Relaxed structures: Fm-3m Pb(111) on R-3 ZnTiO3(0001)

9 cells of Pb(111) on 4 of ZnTiO3(0001), with [1-10] along [1-210]; the film is strained by −3.7% and −3.7% in the plane and +4.2% along its normal. The learned potential PET-MAD placed the film on the substrate, for up to three pairs of terminations. DFT then relaxed up to 6 Å on each side of the interface, with the rest of the substrate held and the rest of the film rigid, and the same atoms of each slab alone.

The interface (O96Pb45Ti32Zn32), relaxed in r2SCAN+rVV10:
205
Lattice="10.1388 0 0 -5.0694 8.7805 0 0 0 44.8" pbc="T T F"
Zn 5.066 -0.001 6.851
Zn 10.135 -0.001 6.851
Zn 2.531 4.39 6.851
Zn 7.6 4.39 6.851
O 3.213 0.046 7.083
O 8.283 0.046 7.083
O 0.966 1.579 7.084
O 6.035 1.579 7.084
O 3.417 2.761 7.084
O 8.487 2.761 7.084
O 0.679 4.436 7.083
O 5.748 4.436 7.083
O -1.569 5.969 7.084
O 3.501 5.969 7.084
O 0.883 7.151 7.084
O 5.952 7.151 7.084
Ti -0.003 2.925 7.909
Ti 5.067 2.925 7.909
Ti -2.537 7.315 7.909
Ti 2.532 7.315 7.909
Ti 2.533 1.462 8.396
Ti 7.602 1.462 8.396
Ti -0.002 5.852 8.396
Ti 5.067 5.852 8.396
O -0.863 1.6 9.262
O 4.207 1.6 9.262
O 1.575 2.839 9.265
O 6.644 2.839 9.265
O -0.716 4.333 9.264
O 4.353 4.333 9.264
O -3.397 5.991 9.262
O 1.672 5.991 9.262
O -0.96 7.23 9.265
O 4.109 7.23 9.265
O -3.251 8.723 9.264
O 1.819 8.723 9.264
Zn 2.534 4.388 10.125
Zn 7.603 4.388 10.125
Zn -0.001 8.778 10.125
Zn 5.069 8.778 10.125
Zn 0 2.926 10.843
Zn 5.069 2.926 10.843
Zn -2.535 7.316 10.843
Zn 2.534 7.316 10.843
O 3.517 0.088 11.685
O 8.586 0.088 11.685
O 0.852 1.301 11.685
O 5.922 1.301 11.685
O 3.235 3.002 11.685
O 8.304 3.002 11.685
O 0.982 4.478 11.685
O 6.052 4.478 11.685
O -1.682 5.691 11.685
O 3.387 5.691 11.685
O 0.7 7.392 11.685
O 5.77 7.392 11.685
Ti 2.535 1.463 12.5
Ti 7.604 1.463 12.5
Ti 0 5.854 12.5
Ti 5.069 5.854 12.5
Ti 0 0 13.062
Ti 5.069 0 13.062
Ti -2.535 4.39 13.062
Ti 2.535 4.39 13.062
O 1.682 0.163 13.877
O 6.752 0.163 13.877
O 4.087 1.375 13.877
O 9.157 1.375 13.877
O 1.835 2.852 13.877
O 6.904 2.852 13.877
O -0.852 4.553 13.877
O 4.217 4.553 13.877
O 1.552 5.766 13.877
O 6.622 5.766 13.877
O -0.7 7.242 13.877
O 4.369 7.242 13.877
Zn 0 2.927 14.709
Zn 5.069 2.927 14.709
Zn -2.535 7.317 14.709
Zn 2.535 7.317 14.709
Zn 2.535 1.463 15.46
Zn 7.604 1.463 15.46
Zn 0 5.854 15.46
Zn 5.069 5.854 15.46
O 0.7 1.538 16.293
O 5.77 1.538 16.293
O -1.552 3.015 16.293
O 3.517 3.015 16.293
O 0.852 4.227 16.293
O 5.922 4.227 16.293
O -1.835 5.929 16.293
O 3.235 5.929 16.293
O -4.087 7.405 16.293
O 0.982 7.405 16.293
O -1.682 8.618 16.293
O 3.387 8.618 16.293
Ti 0 0 17.108
Ti 5.069 0 17.108
Ti -2.535 4.39 17.108
Ti 2.535 4.39 17.108
Ti 0 2.927 17.669
Ti 5.069 2.927 17.669
Ti -2.535 7.317 17.669
Ti 2.535 7.317 17.669
O -0.7 1.389 18.484
O 4.369 1.389 18.484
O 1.682 3.09 18.484
O 6.752 3.09 18.484
O -0.982 4.302 18.484
O 4.087 4.302 18.484
O -3.235 5.779 18.484
O 1.834 5.779 18.484
O -0.852 7.48 18.484
O 4.217 7.48 18.484
O -3.517 8.693 18.484
O 1.552 8.693 18.484
Zn 2.534 1.461 19.305
Zn 7.605 1.463 19.3
Zn 0 5.854 19.299
Zn 5.071 5.856 19.305
Zn -2.518 4.392 20.064
Zn 2.526 4.398 20.062
Zn -5.066 8.779 20.073
Zn -0.001 8.764 20.065
O 3.245 0.058 20.916
O 8.316 0.052 20.924
O 0.964 1.554 20.922
O 6.043 1.554 20.878
O 3.4 2.771 20.879
O 8.472 2.776 20.92
O 0.698 4.436 20.893
O 5.773 4.447 20.876
O 3.499 5.939 20.921
O -1.566 5.957 20.887
O 0.884 7.162 20.897
O 5.935 7.165 20.914
Ti 5.069 2.925 21.693
Ti 0.005 2.938 21.816
Ti -2.526 7.311 21.807
Ti 2.534 7.302 21.819
Ti 7.628 1.445 22.217
Ti 2.517 1.451 22.229
Ti 0.003 5.854 22.203
Ti 5.079 5.868 22.229
O -0.894 1.613 23.11
O 4.208 1.633 23.094
O 1.605 2.831 23.076
O 6.63 2.819 23.09
O 4.397 4.316 23.099
O -0.681 4.354 23.076
O -3.409 5.976 23.06
O 1.644 6.003 23.081
O -0.955 7.193 23.069
O 4.125 7.196 23.101
O -3.229 8.744 23.092
O 1.822 8.75 23.084
Zn -2.493 4.397 23.699
Zn 2.529 4.417 23.694
Zn -0.022 8.74 23.691
Zn 5.069 8.778 23.661
Pb 5.149 2.867 25.058
Pb -1.516 2.824 26.064
Pb 0.173 5.743 26.06
Pb 1.846 8.705 26.052
Pb 1.839 2.805 26.165
Pb -3.229 5.747 26.203
Pb 3.535 5.781 26.197
Pb -1.538 8.661 26.213
Pb -4.878 8.657 26.463
Pb 1.902 4.741 28.946
Pb -1.522 4.755 28.895
Pb 0.163 7.696 28.905
Pb 3.57 1.841 29.029
Pb 6.862 1.877 28.983
Pb 5.243 4.741 29.027
Pb 0.123 1.889 29.122
Pb -3.201 7.676 29.15
Pb 3.477 7.706 29.126
Pb 1.851 0.864 32.04
Pb 5.231 0.864 32.04
Pb 8.611 0.864 32.04
Pb 0.162 3.791 32.04
Pb 3.541 3.791 32.04
Pb 6.921 3.791 32.04
Pb -1.528 6.718 32.04
Pb 1.851 6.718 32.04
Pb 5.231 6.718 32.04
Pb -1.53 2.82 35.064
Pb 1.85 2.82 35.064
Pb 5.229 2.82 35.064
Pb -3.22 5.747 35.064
Pb 0.16 5.747 35.064
Pb 3.54 5.747 35.064
Pb -4.909 8.674 35.064
Pb -1.53 8.674 35.064
Pb 1.85 8.674 35.064
Pb 0.177 1.845 37.965
Pb 3.557 1.845 37.965
Pb 6.937 1.845 37.965
Pb -1.512 4.772 37.965
Pb 1.867 4.772 37.965
Pb 5.247 4.772 37.965
Pb -3.202 7.699 37.965
Pb 0.177 7.699 37.965
Pb 3.557 7.699 37.965

The strained slab of Fm-3m Pb(111) alone (Pb45), relaxed in r2SCAN+rVV10:
45
Lattice="10.1388 0 0 -5.0694 8.7805 0 0 0 25.6" pbc="T T F"
Pb -1.492 2.794 6.928
Pb 1.889 2.793 6.93
Pb 5.269 2.793 6.929
Pb -3.181 5.721 6.93
Pb 0.199 5.72 6.929
Pb 3.58 5.719 6.931
Pb -4.873 8.648 6.931
Pb -1.492 8.648 6.931
Pb 1.888 8.647 6.928
Pb 0.18 1.819 9.761
Pb 3.56 1.817 9.761
Pb 6.939 1.819 9.758
Pb -1.509 4.745 9.761
Pb 1.871 4.745 9.761
Pb 5.251 4.745 9.761
Pb -3.199 7.671 9.764
Pb 0.18 7.672 9.762
Pb 3.559 7.672 9.762
Pb 1.895 0.821 12.797
Pb 5.274 0.821 12.797
Pb 8.654 0.821 12.797
Pb 0.205 3.748 12.797
Pb 3.585 3.748 12.797
Pb 6.964 3.748 12.797
Pb -1.485 6.674 12.797
Pb 1.895 6.674 12.797
Pb 5.274 6.674 12.797
Pb -1.486 2.776 15.822
Pb 1.893 2.776 15.822
Pb 5.273 2.776 15.822
Pb -3.176 5.703 15.822
Pb 0.203 5.703 15.822
Pb 3.583 5.703 15.822
Pb -4.866 8.63 15.822
Pb -1.486 8.63 15.822
Pb 1.893 8.63 15.822
Pb 0.221 1.801 18.723
Pb 3.6 1.801 18.723
Pb 6.98 1.801 18.723
Pb -1.469 4.728 18.723
Pb 1.911 4.728 18.723
Pb 5.29 4.728 18.723
Pb -3.159 7.655 18.723
Pb 0.221 7.655 18.723
Pb 3.6 7.655 18.723
